Relaxed structures: P42/nmc HfO2(001) on C2/c Y2GeO5(110)

6 cells of HfO2(001) on 1 of Y2GeO5(110), with [120] along [1-10]; the film is strained by +2.6% and −4.6% in the plane and +1.0% along its normal. The learned potential PET-MAD placed the film on the substrate, for up to three pairs of terminations. DFT then relaxed up to 6 Å on each side of the interface, with the rest of the substrate held and the rest of the film rigid, and the same atoms of each slab alone.

The interface (16 Ge, 42 Hf, 164 O and 32 Y atoms), relaxed in r2SCAN+rVV10:
254
Lattice="8.1783 0 0 -3.1733 9.127 0 0 0 56" pbc="T T F"
O 3.405 1.536 7.033
O 0.484 0.132 7.517
O 0.919 3.34 7.533
O -2.158 6.288 7.476
Ge 2.55 2.789 7.799
O 1.384 6.9 7.806
Y -0.588 1.823 8.213
Y -0.279 5.472 8.158
O 3.452 4.185 8.325
Ge -2.466 7.754 8.333
Y 0.867 8.953 8.41
O 5.707 1.159 9.047
O 6.841 3.774 9.205
O -0.922 7.826 9.279
Y 2.712 6.117 9.367
O 4.359 7.623 9.47
O 2.853 1.833 9.607
Y 4.862 3.184 9.784
O 0.706 5.414 10.183
O 0.115 1.544 10.293
O 1.711 8.033 10.427
Ge 1.747 1.526 10.959
O 3.9 4.859 10.995
Y 3.49 9.112 10.975
Y -0.12 7.272 11.31
Y -0.292 3.877 11.383
O 5.938 2.556 11.635
O -1.658 5.664 11.819
O 2.012 0.081 11.863
O 1.588 2.807 12.134
Ge 4.822 5.769 12.154
O 4.235 7.401 12.296
O 6.316 0.421 13.203
O 0.65 4.979 13.224
Ge 5.552 1.997 13.251
O 0.384 7.772 13.504
O 3.856 2.049 13.603
O 4.411 5.228 13.809
Y 2.487 3.87 14.046
Y 2.316 0.45 14.102
O 6.467 2.985 14.366
Ge 0.415 6.265 14.39
Y 3.679 7.653 14.463
O -2.691 8.775 15.011
O 1.494 2.302 15.221
O 1.991 6.167 15.196
O -0.942 6.131 15.46
Y -0.524 1.601 15.742
Y 5.56 4.607 15.671
O 5.979 0.076 15.953
O 3.046 0.04 16.217
O 3.542 3.906 16.192
O 4.554 6.559 16.401
Y -1.816 7.681 16.95
O 6.747 3.223 17.047
Ge 1.448 9.07 17.023
Y 2.72 5.758 17.311
Y 2.549 2.337 17.367
O 0.626 0.98 17.604
O 1.18 4.159 17.81
O 1.479 7.563 17.909
O 4.386 1.228 18.189
Ge -0.516 4.211 18.162
O -1.28 5.787 18.209
Ge 0.204 0.445 19.24
O 3.48 3.427 19.213
O -2.205 7.996 19.193
O 3.214 6.22 19.493
O 6.686 0.497 19.592
O -0.938 3.676 19.798
Y 5.317 2.318 20.035
Y 1.973 8.025 20.091
O 1.119 1.433 20.355
Ge 3.245 4.713 20.38
Y -1.669 6.101 20.452
O 0.139 7.223 21.001
O 4.324 0.75 21.21
O 4.821 4.615 21.185
O 1.888 4.58 21.449
Y 2.306 0.049 21.731
Y 0.212 3.055 21.66
O -2.543 7.651 21.942
O 6.372 2.354 22.181
O 2.703 7.615 22.206
O -0.794 5.007 22.391
Y 1.014 6.129 22.939
O 1.399 1.671 23.036
Ge 4.278 7.518 23.012
Y 5.55 4.206 23.3
Y 5.379 0.785 23.356
O 0.283 8.555 23.593
O 4.011 2.607 23.799
O 4.309 6.011 23.898
Ge 2.314 2.659 24.151
O 1.55 4.235 24.199
O 4.043 8.804 24.178
O 0.6 6.414 25.208
Ge -0.107 8.016 25.236
O 6.241 1.832 25.281
O 6.002 4.599 25.504
O -1.805 8.081 25.577
O 1.872 2.129 25.762
Y -0.05 0.761 25.993
Y 4.895 6.438 26.104
O 0.847 8.972 26.32
Ge 6.067 3.131 26.442
Y 1.184 4.563 26.48
O 3.047 5.644 27.048
O -0.487 3.083 27.132
O 4.01 8.241 27.1
Y 3.011 1.532 27.554
O 4.778 3.026 27.614
Y 2.033 7.595 27.8
O 1.019 0.846 28.096
O 0.426 6.029 28.126
O 5.747 6.199 28.31
O 2.068 3.443 28.404
O 4.137 0.167 28.855
Y 3.814 4.686 28.989
Y 5.113 8.258 29.117
Y 0.143 2.625 29.244
O 6.786 0.957 29.26
Ge -0.869 6.06 29.302
O 3.306 6.91 29.724
O -1.297 4.372 29.839
Ge 5.19 1.004 29.902
O -1.019 7.681 30.129
O 4.622 2.471 30.712
O 1.48 2.068 31.091
O 2.975 4.795 31.101
O 0.172 5.832 31.129
O 4.702 8.414 31.331
O 1.756 9.112 31.398
O 7.146 2.407 31.626
Hf 3.687 6.661 31.806
Hf -1.17 4.497 31.927
Hf 0.231 7.68 31.941
O 5.376 5.601 32.042
Hf 0.427 0.819 32.288
Hf 2.235 3.496 32.301
Hf 5.366 1.714 32.571
O 1.937 7.013 32.977
O -1.067 8.907 32.955
O 0.508 4.182 33.124
O 3.662 2.508 33.348
O 7.009 0.889 33.577
O -0.544 6.476 33.706
O 6.042 3.411 33.82
O 4.437 7.463 33.808
O 2.914 4.858 33.864
O 4.583 0.294 33.957
O 1.175 1.927 33.974
Hf 1.142 5.6 34.587
Hf 2.854 0.92 34.749
Hf 2.987 8.449 34.818
Hf 4.324 3.956 34.949
Hf -2.081 7.068 34.877
Hf -0.541 2.486 35
O -1.558 8.788 35.74
O 0.16 4.245 35.8
O 5.185 5.546 35.8
O 1.817 7.096 35.82
O 3.372 2.504 35.926
O 6.632 0.958 35.98
O 4.367 7.825 36.449
O 4.101 0.29 36.522
O 5.961 3.275 36.46
O 2.78 4.795 36.474
O -0.744 6.478 36.517
O 0.774 1.914 36.582
Hf 0.354 0.168 37.515
Hf 5.277 1.689 37.515
Hf 2.022 3.21 37.515
Hf -1.233 4.731 37.515
Hf 3.69 6.253 37.515
Hf 0.435 7.774 37.515
O 6.906 0.93 38.527
O 3.651 2.452 38.527
O 0.396 3.973 38.527
O 5.319 5.494 38.527
O 2.064 7.015 38.527
O -1.191 8.536 38.527
O 4.445 0.17 39.078
O 1.19 1.691 39.078
O 6.113 3.212 39.078
O 2.858 4.734 39.078
O -0.397 6.255 39.078
O 4.526 7.776 39.078
Hf 2.815 0.928 40.091
Hf -0.44 2.45 40.091
Hf 4.484 3.971 40.091
Hf 1.229 5.492 40.091
Hf -2.026 7.013 40.091
Hf 2.897 8.534 40.091
O 6.91 0.927 41.148
O 3.655 2.448 41.148
O 0.4 3.969 41.148
O 5.323 5.49 41.148
O 2.068 7.011 41.148
O -1.187 8.533 41.148
O 4.447 0.166 41.663
O 1.192 1.688 41.663
O 6.116 3.209 41.663
O 2.861 4.73 41.663
O -0.394 6.251 41.663
O 4.529 7.772 41.663
Hf 0.354 0.168 42.721
Hf 5.277 1.689 42.721
Hf 2.022 3.21 42.721
Hf -1.233 4.731 42.721
Hf 3.69 6.253 42.721
Hf 0.435 7.774 42.721
O 6.907 0.934 43.71
O 3.653 2.455 43.71
O 0.397 3.976 43.71
O 5.321 5.497 43.71
O 2.066 7.018 43.71
O -1.189 8.54 43.71
O 4.445 0.171 44.344
O 1.19 1.692 44.344
O 6.114 3.214 44.344
O 2.859 4.735 44.344
O -0.396 6.256 44.344
O 4.527 7.777 44.344
Hf 2.81 0.924 45.32
Hf -0.445 2.445 45.32
Hf 4.478 3.966 45.32
Hf 1.223 5.487 45.32
Hf -2.032 7.009 45.32
Hf 2.892 8.53 45.32
O 6.94 0.905 46.324
O 3.685 2.426 46.324
O 0.43 3.947 46.324
O 5.353 5.469 46.324
O 2.098 6.99 46.324
O -1.157 8.511 46.324
O 4.485 0.145 47.062
O 1.23 1.666 47.062
O 6.154 3.187 47.062
O 2.899 4.708 47.062
O -0.356 6.23 47.062
O 4.567 7.751 47.062
Hf 0.384 0.15 48.033
Hf 5.307 1.671 48.033
Hf 2.052 3.192 48.033
Hf -1.203 4.714 48.033
Hf 3.721 6.235 48.033
Hf 0.466 7.756 48.033
O 6.936 0.908 48.956
O 3.681 2.429 48.956
O 0.426 3.95 48.956
O 5.35 5.471 48.956
O 2.094 6.993 48.956
O -1.16 8.514 48.956

The strained slab of P42/nmc HfO2(001) alone (42 Hf and 84 O atoms), relaxed in r2SCAN+rVV10:
126
Lattice="8.1783 0 0 -3.1733 9.127 0 0 0 32" pbc="T T F"
O 4.526 7.716 7.149
O 4.468 0.183 7.15
O 1.188 1.632 7.15
O 6.135 3.226 7.15
O 2.856 4.675 7.15
O -0.375 6.269 7.15
Hf 0.351 0.11 8.129
Hf 5.308 1.71 8.13
Hf 2.019 3.153 8.13
Hf -1.203 4.753 8.129
Hf 3.687 6.195 8.129
Hf 0.466 7.795 8.129
O 6.912 0.897 9.037
O 3.657 2.418 9.049
O 0.401 3.94 9.038
O 5.325 5.46 9.05
O 2.07 6.982 9.037
O -1.184 8.504 9.05
O 4.452 0.117 9.793
O 1.209 1.658 9.791
O 6.12 3.158 9.793
O 2.876 4.698 9.791
O -0.39 6.202 9.792
O 4.546 7.741 9.791
Hf 2.815 0.912 10.736
Hf -0.44 2.432 10.732
Hf 4.482 3.954 10.736
Hf 1.228 5.475 10.731
Hf -2.027 6.996 10.737
Hf 2.897 8.516 10.731
O 7.188 0.767 11.722
O 3.931 2.288 11.729
O 0.677 3.811 11.723
O 5.6 5.33 11.728
O 2.346 6.852 11.722
O -0.911 8.374 11.729
O 4.741 0.003 12.425
O 1.481 1.526 12.425
O 6.409 3.045 12.425
O 3.151 4.567 12.425
O -0.102 6.088 12.425
O 4.818 7.609 12.425
Hf 0.339 0.16 13.424
Hf 5.263 1.681 13.424
Hf 2.008 3.202 13.424
Hf -1.247 4.723 13.424
Hf 3.676 6.245 13.424
Hf 0.421 7.766 13.424
O 6.891 0.922 14.436
O 3.637 2.444 14.436
O 0.382 3.965 14.436
O 5.305 5.486 14.436
O 2.05 7.007 14.436
O -1.205 8.528 14.436
O 4.43 0.162 14.986
O 1.175 1.683 14.986
O 6.099 3.204 14.986
O 2.844 4.726 14.986
O -0.411 6.247 14.986
O 4.512 7.768 14.986
Hf 2.801 0.92 15.999
Hf -0.454 2.442 15.999
Hf 4.469 3.963 15.999
Hf 1.214 5.484 15.999
Hf -2.041 7.005 15.999
Hf 2.883 8.526 15.999
O 6.896 0.919 17.057
O 3.641 2.44 17.057
O 0.386 3.961 17.057
O 5.309 5.482 17.057
O 2.054 7.003 17.057
O -1.201 8.525 17.057
O 4.433 0.158 17.572
O 1.178 1.679 17.572
O 6.101 3.201 17.572
O 2.846 4.722 17.572
O -0.409 6.243 17.572
O 4.515 7.764 17.572
Hf 0.339 0.16 18.629
Hf 5.263 1.681 18.629
Hf 2.008 3.202 18.629
Hf -1.247 4.723 18.629
Hf 3.676 6.245 18.629
Hf 0.421 7.766 18.629
O 6.893 0.926 19.619
O 3.638 2.447 19.619
O 0.383 3.968 19.619
O 5.307 5.489 19.619
O 2.052 7.01 19.619
O -1.203 8.531 19.619
O 4.431 0.163 20.252
O 1.176 1.684 20.252
O 6.099 3.206 20.252
O 2.844 4.727 20.252
O -0.411 6.248 20.252
O 4.513 7.769 20.252
Hf 2.796 0.916 21.228
Hf -0.459 2.437 21.228
Hf 4.464 3.958 21.228
Hf 1.209 5.479 21.228
Hf -2.046 7.001 21.228
Hf 2.877 8.522 21.228
O 6.926 0.897 22.233
O 3.671 2.418 22.233
O 0.416 3.939 22.233
O 5.339 5.461 22.233
O 2.084 6.982 22.233
O -1.171 8.503 22.233
O 4.471 0.137 22.97
O 1.216 1.658 22.97
O 6.139 3.179 22.97
O 2.884 4.7 22.97
O -0.371 6.222 22.97
O 4.553 7.743 22.97
Hf 0.37 0.142 23.941
Hf 5.293 1.663 23.941
Hf 2.038 3.184 23.941
Hf -1.217 4.706 23.941
Hf 3.706 6.227 23.941
Hf 0.452 7.748 23.941
O 6.922 0.9 24.864
O 3.667 2.421 24.864
O 0.412 3.942 24.864
O 5.335 5.463 24.864
O 2.08 6.985 24.864
O -1.175 8.506 24.864
